Relaxed structures from a DFT study of interstitial H in Ge (Fd-3m)

They can include metastable forms and reference structures, such as a clean host or a free molecule. Learned potentials proposed many of the starting structures, and made any amorphous part.

A periodic cell (Ge216H, net moment 1 μB), relaxed in HSE06:
217
Lattice="-16.9712 0.0001 0 -0.0001 16.9732 0 0 0 -16.9735" pbc="T T T"
Ge -16.263 0.707 -16.265
Ge -10.603 0.703 -16.272
Ge -4.932 0.701 -16.284
Ge -13.437 3.538 -16.268
Ge -7.776 3.535 -16.268
Ge -2.122 3.536 -16.264
Ge -16.266 6.367 -16.262
Ge -10.606 6.364 -16.265
Ge -4.949 6.362 -16.267
Ge -13.435 9.195 -16.264
Ge -7.776 9.189 -16.269
Ge -2.121 9.193 -16.267
Ge -16.261 12.022 -16.267
Ge -10.601 12.005 -16.284
Ge -4.947 12.02 -16.269
Ge -13.434 14.849 -16.268
Ge -7.772 14.845 -16.276
Ge -2.116 14.849 -16.269
Ge -12.019 2.12 -14.862
Ge -6.333 2.121 -14.883
Ge -0.706 2.122 -14.851
Ge -9.192 4.949 -14.851
Ge -14.85 4.951 -14.85
Ge -3.536 4.951 -14.851
Ge -12.022 7.778 -14.851
Ge -6.362 7.776 -14.854
Ge -14.851 10.608 -14.851
Ge -9.19 10.602 -14.857
Ge -3.534 10.607 -14.852
Ge -12.021 13.406 -14.883
Ge -6.361 13.434 -14.855
Ge -0.703 13.435 -14.854
Ge -14.848 16.265 -14.851
Ge -9.186 16.259 -14.864
Ge -3.529 16.263 -14.857
Ge -0.708 7.78 -14.849
Ge -7.731 0.694 -13.484
Ge -10.594 14.805 -13.484
Ge -13.43 0.713 -13.442
Ge -2.121 0.707 -13.439
Ge -16.263 3.537 -13.436
Ge -10.612 3.531 -13.442
Ge -4.948 3.535 -13.44
Ge -13.436 6.364 -13.436
Ge -7.778 6.364 -13.437
Ge -2.121 6.364 -13.438
Ge -16.263 9.194 -13.438
Ge -10.607 9.193 -13.44
Ge -4.947 9.189 -13.44
Ge -13.434 12.021 -13.44
Ge -7.772 12.013 -13.444
Ge -2.116 12.02 -13.44
Ge -4.94 14.845 -13.444
Ge -16.263 14.852 -13.437
Ge -9.119 2.129 -12.096
Ge -12.029 16.192 -12.096
Ge -14.854 2.116 -12.017
Ge -3.534 2.122 -12.025
Ge -6.365 4.949 -12.024
Ge -12.016 4.955 -12.017
Ge -0.709 4.953 -12.022
Ge -14.853 7.781 -12.022
Ge -9.191 7.781 -12.025
Ge -3.535 7.777 -12.023
Ge -12.022 10.606 -12.025
Ge -6.359 10.602 -12.025
Ge -0.705 10.607 -12.023
Ge -14.848 13.438 -12.024
Ge -9.186 13.425 -12.03
Ge -3.529 13.432 -12.025
Ge -6.352 16.259 -12.03
Ge -0.709 16.264 -12.025
Ge -10.349 0.449 -10.867
Ge -16.274 0.709 -10.606
Ge -4.944 0.703 -10.612
Ge -7.774 3.531 -10.603
Ge -2.123 3.538 -10.609
Ge -13.509 3.61 -10.616
Ge -16.295 6.396 -10.608
Ge -10.609 6.375 -10.607
Ge -4.951 6.364 -10.609
Ge -13.438 9.196 -10.609
Ge -7.776 9.193 -10.609
Ge -2.126 9.199 -10.61
Ge -16.263 12.024 -10.609
Ge -10.603 12.017 -10.612
Ge -4.932 12.005 -10.614
Ge -13.43 14.847 -10.603
Ge -7.732 14.805 -10.621
Ge -2.121 14.849 -10.609
H -11.314 1.415 -9.901
Ge -6.354 2.12 -9.196
Ge -0.713 2.126 -9.19
Ge -14.897 4.998 -9.181
Ge -9.198 4.955 -9.199
Ge -3.536 4.953 -9.194
Ge -12.025 7.785 -9.19
Ge -6.365 7.778 -9.193
Ge -0.725 7.797 -9.188
Ge -14.852 10.609 -9.194
Ge -9.19 10.606 -9.193
Ge -3.531 10.603 -9.192
Ge -12.019 13.427 -9.196
Ge -6.333 13.406 -9.195
Ge -0.706 13.438 -9.193
Ge -9.119 16.192 -9.186
Ge -14.854 16.272 -9.199
Ge -3.534 16.264 -9.193
Ge -12.281 2.381 -8.934
Ge -7.774 0.713 -7.785
Ge -2.123 0.707 -7.777
Ge -16.276 3.543 -7.773
Ge -4.948 3.538 -7.778
Ge -13.442 6.377 -7.773
Ge -7.78 6.364 -7.779
Ge -2.128 6.37 -7.777
Ge -16.269 9.2 -7.777
Ge -10.606 9.196 -7.777
Ge -4.952 9.195 -7.78
Ge -13.437 12.021 -7.778
Ge -7.776 12.021 -7.781
Ge -2.122 12.025 -7.78
Ge -10.612 14.847 -7.785
Ge -4.948 14.849 -7.781
Ge -16.263 14.853 -7.779
Ge -13.509 0.7 -7.706
Ge -10.599 3.61 -7.706
Ge -9.198 2.116 -6.361
Ge -3.536 2.122 -6.363
Ge -6.366 4.951 -6.365
Ge -0.717 4.957 -6.359
Ge -14.856 7.789 -6.359
Ge -9.194 7.781 -6.362
Ge -3.541 7.782 -6.362
Ge -12.022 10.609 -6.363
Ge -6.365 10.608 -6.364
Ge -0.71 10.613 -6.362
Ge -14.85 13.439 -6.365
Ge -9.192 13.438 -6.367
Ge -3.536 13.438 -6.364
Ge -12.016 16.271 -6.361
Ge -6.365 16.265 -6.367
Ge -0.709 16.267 -6.362
Ge -14.897 2.134 -6.318
Ge -12.034 4.998 -6.318
Ge -4.951 0.707 -4.951
Ge -7.78 3.537 -4.951
Ge -7.777 9.194 -4.951
Ge -10.606 12.024 -4.951
Ge -4.949 12.022 -4.953
Ge -13.436 14.853 -4.951
Ge -7.778 14.852 -4.952
Ge -2.122 14.851 -4.951
Ge -16.295 0.708 -4.92
Ge -10.609 0.709 -4.941
Ge -13.442 3.543 -4.938
Ge -2.128 3.539 -4.945
Ge -16.267 6.368 -4.947
Ge -10.608 6.396 -4.92
Ge -4.954 6.367 -4.949
Ge -13.438 9.2 -4.945
Ge -2.123 9.195 -4.95
Ge -16.266 12.027 -4.949
Ge -12.025 2.126 -3.53
Ge -6.365 2.122 -3.537
Ge -0.725 2.127 -3.518
Ge -14.856 4.957 -3.526
Ge -9.194 4.953 -3.534
Ge -3.541 4.953 -3.533
Ge -12.027 7.798 -3.518
Ge -6.367 7.78 -3.535
Ge -0.71 7.782 -3.534
Ge -14.853 10.613 -3.533
Ge -9.193 10.607 -3.538
Ge -3.536 10.609 -3.536
Ge -12.022 13.438 -3.537
Ge -6.362 13.435 -3.54
Ge -0.708 13.44 -3.535
Ge -14.853 16.267 -3.534
Ge -9.191 16.264 -3.534
Ge -3.535 16.266 -3.538
Ge -13.438 0.707 -2.12
Ge -7.776 0.707 -2.122
Ge -2.126 0.706 -2.117
Ge -16.269 3.539 -2.115
Ge -10.606 3.538 -2.12
Ge -4.952 3.536 -2.121
Ge -13.438 6.37 -2.115
Ge -7.777 6.364 -2.122
Ge -2.123 6.366 -2.12
Ge -16.265 9.195 -2.12
Ge -10.605 9.199 -2.117
Ge -4.95 9.193 -2.122
Ge -13.435 12.025 -2.121
Ge -7.776 12.02 -2.127
Ge -2.121 12.022 -2.122
Ge -10.607 14.849 -2.122
Ge -4.947 14.849 -2.127
Ge -16.263 14.851 -2.122
Ge -14.852 2.122 -0.707
Ge -9.19 2.122 -0.709
Ge -3.531 2.123 -0.712
Ge -12.022 4.953 -0.707
Ge -6.365 4.951 -0.707
Ge -0.71 4.953 -0.702
Ge -14.853 7.782 -0.702
Ge -9.193 7.777 -0.708
Ge -3.536 7.78 -0.706
Ge -12.023 10.603 -0.712
Ge -6.364 10.607 -0.709
Ge -0.707 10.609 -0.706
Ge -14.851 13.438 -0.707
Ge -9.19 13.432 -0.714
Ge -3.534 13.436 -0.709
Ge -12.022 16.264 -0.709
Ge -6.359 16.263 -0.714
Ge -0.705 16.266 -0.708

A periodic cell (Ge216H, charge -1), relaxed in HSE06:
217
Lattice="-16.9712 0.0001 0 -0.0001 16.9732 0 0 0 -16.9735" pbc="T T T"
Ge -16.249 0.703 -16.3
Ge -10.606 0.714 -16.268
Ge -4.95 0.702 -16.266
Ge -7.78 3.537 -16.266
Ge -2.125 3.551 -16.3
Ge -10.616 6.364 -16.266
Ge -4.944 6.363 -16.264
Ge -13.436 9.185 -16.266
Ge -7.78 9.192 -16.267
Ge -2.115 9.195 -16.268
Ge -16.263 12.022 -16.266
Ge -10.609 12.021 -16.267
Ge -4.95 12.021 -16.266
Ge -13.438 14.858 -16.264
Ge -7.781 14.852 -16.266
Ge -2.127 14.852 -16.266
Ge -13.482 3.59 -16.22
Ge -16.21 6.319 -16.22
Ge -12.026 2.141 -14.877
Ge -6.363 2.122 -14.855
Ge -0.752 2.077 -14.932
Ge -9.197 4.951 -14.852
Ge -6.363 7.779 -14.853
Ge -0.688 7.775 -14.877
Ge -14.849 10.604 -14.852
Ge -9.199 10.602 -14.851
Ge -3.533 10.606 -14.852
Ge -12.022 13.438 -14.853
Ge -6.375 13.427 -14.853
Ge -0.706 13.439 -14.855
Ge -9.195 16.269 -14.852
Ge -3.528 4.948 -14.849
Ge -12.037 7.764 -14.841
Ge -3.554 16.248 -14.845
Ge -14.852 16.274 -14.849
Ge -15.009 4.791 -14.693
Ge -13.402 0.703 -13.452
Ge -2.132 0.696 -13.456
Ge -13.482 6.319 -13.491
Ge -2.125 6.399 -13.452
Ge -7.778 0.708 -13.438
Ge -10.614 3.537 -13.438
Ge -4.949 3.534 -13.436
Ge -7.78 6.365 -13.439
Ge -16.263 9.187 -13.438
Ge -10.615 9.186 -13.442
Ge -4.956 9.199 -13.437
Ge -13.435 12.022 -13.439
Ge -7.786 12.015 -13.439
Ge -2.121 12.024 -13.438
Ge -10.602 14.846 -13.437
Ge -4.965 14.836 -13.44
Ge -16.266 14.852 -13.436
Ge -16.597 3.203 -13.105
H -0.592 2.237 -12.138
Ge -14.77 2.077 -11.978
Ge -9.194 2.125 -12.026
Ge -3.524 2.126 -12.028
Ge -12.026 4.976 -12.042
Ge -6.363 4.954 -12.024
Ge -0.752 5.03 -11.978
Ge -14.825 7.775 -12.042
Ge -9.191 7.784 -12.025
Ge -3.544 7.787 -12.024
Ge -12.017 10.61 -12.025
Ge -6.367 10.613 -12.022
Ge -0.704 10.607 -12.026
Ge -14.847 13.439 -12.024
Ge -9.189 13.435 -12.022
Ge -3.536 13.439 -12.023
Ge -12.014 16.258 -12.024
Ge -6.363 16.266 -12.023
Ge -0.703 16.278 -12.028
Ge -16.245 0.696 -10.597
Ge -10.606 0.708 -10.609
Ge -4.946 0.714 -10.616
Ge -7.778 3.537 -10.61
Ge -13.402 3.551 -10.605
Ge -2.133 3.555 -10.597
Ge -16.249 6.399 -10.605
Ge -10.606 6.367 -10.615
Ge -4.95 6.365 -10.603
Ge -13.433 9.195 -10.615
Ge -7.779 9.196 -10.609
Ge -2.121 9.195 -10.609
Ge -16.264 12.024 -10.61
Ge -10.605 12.023 -10.609
Ge -4.949 12.024 -10.609
Ge -13.436 14.852 -10.603
Ge -7.778 14.853 -10.609
Ge -2.114 14.856 -10.616
Ge -12.014 2.122 -9.186
Ge -6.363 2.122 -9.194
Ge -0.702 2.126 -9.206
Ge -14.852 4.948 -9.201
Ge -3.554 4.944 -9.176
Ge -9.195 4.951 -9.197
Ge -12.021 7.78 -9.198
Ge -6.366 7.781 -9.195
Ge -0.707 7.787 -9.186
Ge -14.849 10.606 -9.196
Ge -9.193 10.608 -9.193
Ge -3.536 10.607 -9.194
Ge -12.02 13.435 -9.195
Ge -6.363 13.439 -9.194
Ge -0.707 13.439 -9.194
Ge -14.857 16.248 -9.176
Ge -9.194 16.266 -9.194
Ge -3.531 16.271 -9.199
Ge -13.436 0.702 -7.78
Ge -7.777 0.707 -7.781
Ge -2.114 0.714 -7.784
Ge -16.266 3.534 -7.78
Ge -10.602 3.535 -7.774
Ge -4.965 3.539 -7.764
Ge -13.438 6.363 -7.786
Ge -7.781 6.365 -7.78
Ge -2.127 6.365 -7.78
Ge -16.265 9.199 -7.774
Ge -10.608 9.193 -7.78
Ge -4.95 9.193 -7.779
Ge -13.436 12.021 -7.78
Ge -7.778 12.024 -7.78
Ge -2.121 12.024 -7.781
Ge -16.261 14.836 -7.764
Ge -10.608 14.851 -7.779
Ge -4.946 14.856 -7.784
Ge -14.847 2.123 -6.367
Ge -9.189 2.121 -6.363
Ge -3.536 2.122 -6.367
Ge -12.022 4.952 -6.366
Ge -6.375 4.952 -6.354
Ge -0.706 4.954 -6.367
Ge -14.849 7.779 -6.366
Ge -9.194 7.779 -6.365
Ge -3.535 7.781 -6.363
Ge -12.022 10.607 -6.365
Ge -6.364 10.608 -6.365
Ge -0.708 10.612 -6.363
Ge -14.849 13.427 -6.354
Ge -9.193 13.437 -6.365
Ge -3.536 13.439 -6.367
Ge -12.02 16.267 -6.363
Ge -6.363 16.266 -6.367
Ge -0.707 16.266 -6.367
Ge -16.263 0.708 -4.952
Ge -10.605 0.708 -4.951
Ge -4.948 0.707 -4.952
Ge -2.12 3.537 -4.952
Ge -7.779 9.193 -4.95
Ge -2.121 9.196 -4.951
Ge -10.608 12.022 -4.95
Ge -4.95 12.024 -4.951
Ge -7.778 14.852 -4.951
Ge -2.121 14.853 -4.952
Ge -13.435 3.537 -4.95
Ge -7.786 3.538 -4.943
Ge -16.263 6.365 -4.95
Ge -10.609 6.365 -4.949
Ge -4.95 6.365 -4.949
Ge -13.435 9.192 -4.949
Ge -16.263 12.015 -4.943
Ge -13.436 14.852 -4.949
Ge -12.017 2.123 -3.538
Ge -6.367 2.121 -3.54
Ge -0.704 2.125 -3.535
Ge -9.199 4.95 -3.53
Ge -14.849 4.951 -3.532
Ge -3.533 4.951 -3.534
Ge -12.025 7.776 -3.532
Ge -6.365 7.779 -3.535
Ge -0.706 7.784 -3.538
Ge -14.851 10.602 -3.53
Ge -9.194 10.607 -3.535
Ge -3.536 10.608 -3.536
Ge -12.022 13.437 -3.535
Ge -6.364 13.437 -3.536
Ge -0.708 13.435 -3.54
Ge -14.849 16.269 -3.534
Ge -9.193 16.266 -3.536
Ge -3.536 16.266 -3.535
Ge -13.433 0.714 -2.123
Ge -7.779 0.708 -2.124
Ge -2.121 0.708 -2.123
Ge -16.263 3.537 -2.115
Ge -10.615 3.541 -2.114
Ge -4.956 3.535 -2.127
Ge -13.436 6.364 -2.113
Ge -7.78 6.365 -2.12
Ge -2.115 6.367 -2.123
Ge -16.26 9.186 -2.114
Ge -10.609 9.192 -2.12
Ge -4.95 9.193 -2.121
Ge -13.435 12.021 -2.12
Ge -7.779 12.022 -2.121
Ge -2.121 12.023 -2.124
Ge -16.265 14.846 -2.127
Ge -10.608 14.852 -2.121
Ge -4.951 14.851 -2.12
Ge -14.825 2.141 -0.703
Ge -9.191 2.123 -0.711
Ge -3.544 2.122 -0.715
Ge -12.037 4.94 -0.692
Ge -6.363 4.952 -0.706
Ge -0.688 4.976 -0.703
Ge -14.86 7.764 -0.692
Ge -9.197 7.776 -0.704
Ge -3.532 7.78 -0.708
Ge -12.025 10.604 -0.704
Ge -6.365 10.607 -0.707
Ge -0.706 10.61 -0.711
Ge -14.849 13.438 -0.706
Ge -9.194 13.437 -0.707
Ge -3.535 13.435 -0.708
Ge -12.021 16.27 -0.708
Ge -6.367 16.267 -0.708
Ge -0.707 16.258 -0.715

A periodic cell (Ge216H, charge +1), relaxed in HSE06:
217
Lattice="-16.9712 0.0001 0 -0.0001 16.9732 0 0 0 -16.9735" pbc="T T T"
Ge -16.266 0.708 -16.268
Ge -10.603 0.704 -16.275
Ge -4.938 0.702 -16.278
Ge -13.439 3.539 -16.272
Ge -7.778 3.537 -16.269
Ge -2.123 3.537 -16.266
Ge -16.266 6.367 -16.265
Ge -10.607 6.367 -16.268
Ge -4.949 6.364 -16.267
Ge -13.437 9.195 -16.266
Ge -7.776 9.19 -16.269
Ge -2.121 9.193 -16.267
Ge -16.264 12.022 -16.267
Ge -10.602 12.01 -16.279
Ge -4.947 12.019 -16.269
Ge -7.77 14.843 -16.277
Ge -2.118 14.848 -16.269
Ge -13.436 14.851 -16.269
Ge -12.02 2.12 -14.867
Ge -6.341 2.126 -14.875
Ge -0.709 2.121 -14.854
Ge -14.85 4.951 -14.854
Ge -9.19 4.955 -14.855
Ge -3.535 4.952 -14.852
Ge -12.021 7.781 -14.854
Ge -6.362 7.778 -14.854
Ge -0.708 7.78 -14.851
Ge -14.851 10.608 -14.852
Ge -9.19 10.603 -14.857
Ge -3.534 10.607 -14.853
Ge -12.026 13.413 -14.875
Ge -6.36 13.433 -14.856
Ge -0.706 13.435 -14.854
Ge -14.854 16.263 -14.855
Ge -9.186 16.259 -14.869
Ge -3.53 16.263 -14.857
Ge -13.438 0.718 -13.452
Ge -7.738 0.69 -13.478
Ge -10.617 3.539 -13.452
Ge -10.59 14.81 -13.478
Ge -2.122 0.707 -13.44
Ge -16.267 3.539 -13.442
Ge -4.947 3.537 -13.438
Ge -13.438 6.368 -13.442
Ge -7.778 6.367 -13.438
Ge -2.122 6.365 -13.439
Ge -16.264 9.194 -13.439
Ge -10.607 9.194 -13.44
Ge -4.947 9.19 -13.44
Ge -13.436 12.02 -13.438
Ge -7.771 12.012 -13.445
Ge -2.118 12.02 -13.44
Ge -4.94 14.843 -13.445
Ge -16.266 14.851 -13.438
Ge -9.124 2.153 -12.092
Ge -12.053 16.197 -12.092
Ge -14.864 2.111 -12.025
Ge -3.533 2.122 -12.025
Ge -12.011 4.965 -12.025
Ge -6.361 4.955 -12.025
Ge -0.71 4.951 -12.023
Ge -14.85 7.782 -12.023
Ge -9.189 7.785 -12.026
Ge -3.534 7.779 -12.024
Ge -12.022 10.606 -12.026
Ge -6.359 10.603 -12.025
Ge -0.707 10.607 -12.024
Ge -14.854 13.434 -12.025
Ge -9.186 13.42 -12.029
Ge -3.53 13.432 -12.025
Ge -6.347 16.259 -12.029
Ge -0.712 16.263 -12.026
Ge -10.36 0.461 -10.855
Ge -16.28 0.708 -10.607
Ge -4.941 0.704 -10.612
Ge -7.764 3.539 -10.598
Ge -2.124 3.539 -10.609
Ge -13.504 3.605 -10.64
Ge -16.287 6.388 -10.613
Ge -10.608 6.381 -10.607
Ge -4.948 6.367 -10.608
Ge -13.438 9.196 -10.609
Ge -7.775 9.194 -10.609
Ge -2.125 9.197 -10.61
Ge -16.266 12.021 -10.608
Ge -10.603 12.014 -10.612
Ge -4.937 12.01 -10.614
Ge -13.438 14.837 -10.598
Ge -7.737 14.81 -10.625
Ge -2.122 14.848 -10.608
H -11.313 1.413 -9.898
Ge -6.349 2.12 -9.195
Ge -0.716 2.125 -9.19
Ge -14.89 4.991 -9.177
Ge -9.19 4.965 -9.205
Ge -3.535 4.953 -9.194
Ge -12.025 7.788 -9.19
Ge -6.362 7.781 -9.194
Ge -0.719 7.791 -9.189
Ge -14.853 10.608 -9.194
Ge -9.19 10.605 -9.193
Ge -3.532 10.605 -9.192
Ge -12.02 13.422 -9.195
Ge -6.34 13.413 -9.189
Ge -0.709 13.435 -9.194
Ge -9.124 16.197 -9.163
Ge -14.864 16.264 -9.205
Ge -3.533 16.263 -9.193
Ge -12.268 2.369 -8.947
Ge -7.764 0.717 -7.777
Ge -2.124 0.706 -7.777
Ge -16.281 3.542 -7.773
Ge -4.945 3.539 -7.776
Ge -13.442 6.382 -7.773
Ge -7.774 6.368 -7.777
Ge -2.127 6.37 -7.777
Ge -16.269 9.199 -7.777
Ge -10.606 9.196 -7.777
Ge -4.951 9.195 -7.778
Ge -13.439 12.017 -7.776
Ge -7.778 12.02 -7.779
Ge -2.123 12.023 -7.778
Ge -16.267 14.847 -7.777
Ge -10.617 14.837 -7.777
Ge -4.947 14.851 -7.779
Ge -13.504 0.675 -7.711
Ge -10.575 3.605 -7.711
Ge -9.19 2.111 -6.35
Ge -3.535 2.122 -6.362
Ge -6.362 4.951 -6.365
Ge -0.717 4.958 -6.357
Ge -14.858 7.789 -6.357
Ge -9.192 7.782 -6.364
Ge -3.539 7.782 -6.362
Ge -12.021 10.608 -6.362
Ge -6.364 10.608 -6.363
Ge -0.71 10.611 -6.362
Ge -14.85 13.435 -6.365
Ge -9.19 13.434 -6.361
Ge -3.536 13.437 -6.363
Ge -12.011 16.264 -6.351
Ge -6.361 16.263 -6.361
Ge -0.71 16.265 -6.364
Ge -14.891 2.137 -6.324
Ge -12.038 4.991 -6.324
Ge -7.777 9.194 -4.95
Ge -4.949 12.022 -4.951
Ge -2.121 14.85 -4.95
Ge -16.288 0.703 -4.927
Ge -10.608 0.708 -4.935
Ge -4.948 0.708 -4.948
Ge -13.442 3.542 -4.934
Ge -7.774 3.538 -4.948
Ge -2.127 3.538 -4.946
Ge -16.268 6.369 -4.946
Ge -10.602 6.388 -4.927
Ge -4.951 6.367 -4.948
Ge -13.438 9.199 -4.946
Ge -2.123 9.195 -4.949
Ge -16.266 12.024 -4.948
Ge -10.607 12.021 -4.949
Ge -13.438 14.847 -4.948
Ge -7.778 14.851 -4.949
Ge -12.025 2.125 -3.527
Ge -6.362 2.121 -3.535
Ge -0.72 2.127 -3.523
Ge -14.858 4.958 -3.526
Ge -9.192 4.951 -3.534
Ge -3.539 4.953 -3.533
Ge -12.027 7.792 -3.524
Ge -6.365 7.78 -3.535
Ge -0.71 7.782 -3.533
Ge -14.853 10.611 -3.533
Ge -9.192 10.607 -3.537
Ge -3.536 10.608 -3.535
Ge -12.021 13.435 -3.535
Ge -6.362 13.435 -3.537
Ge -0.708 13.437 -3.535
Ge -14.85 16.265 -3.534
Ge -9.189 16.263 -3.531
Ge -3.534 16.265 -3.537
Ge -13.438 0.706 -2.119
Ge -7.775 0.707 -2.121
Ge -2.125 0.705 -2.118
Ge -16.269 3.538 -2.116
Ge -10.606 3.539 -2.119
Ge -4.95 3.537 -2.12
Ge -13.438 6.37 -2.116
Ge -7.777 6.365 -2.122
Ge -2.123 6.366 -2.12
Ge -16.265 9.195 -2.12
Ge -10.605 9.197 -2.118
Ge -4.949 9.193 -2.122
Ge -13.437 12.023 -2.12
Ge -7.776 12.02 -2.125
Ge -2.121 12.022 -2.122
Ge -16.264 14.85 -2.122
Ge -10.607 14.849 -2.121
Ge -4.947 14.849 -2.125
Ge -14.853 2.122 -0.708
Ge -9.19 2.122 -0.71
Ge -3.532 2.124 -0.71
Ge -12.021 4.953 -0.708
Ge -6.364 4.952 -0.707
Ge -0.71 4.953 -0.704
Ge -14.853 7.782 -0.704
Ge -9.192 7.779 -0.709
Ge -3.536 7.78 -0.707
Ge -12.023 10.605 -0.711
Ge -6.363 10.607 -0.709
Ge -0.708 10.608 -0.707
Ge -14.851 13.437 -0.707
Ge -9.19 13.432 -0.713
Ge -3.534 13.435 -0.709
Ge -12.022 16.263 -0.71
Ge -6.359 16.264 -0.713
Ge -0.707 16.265 -0.709
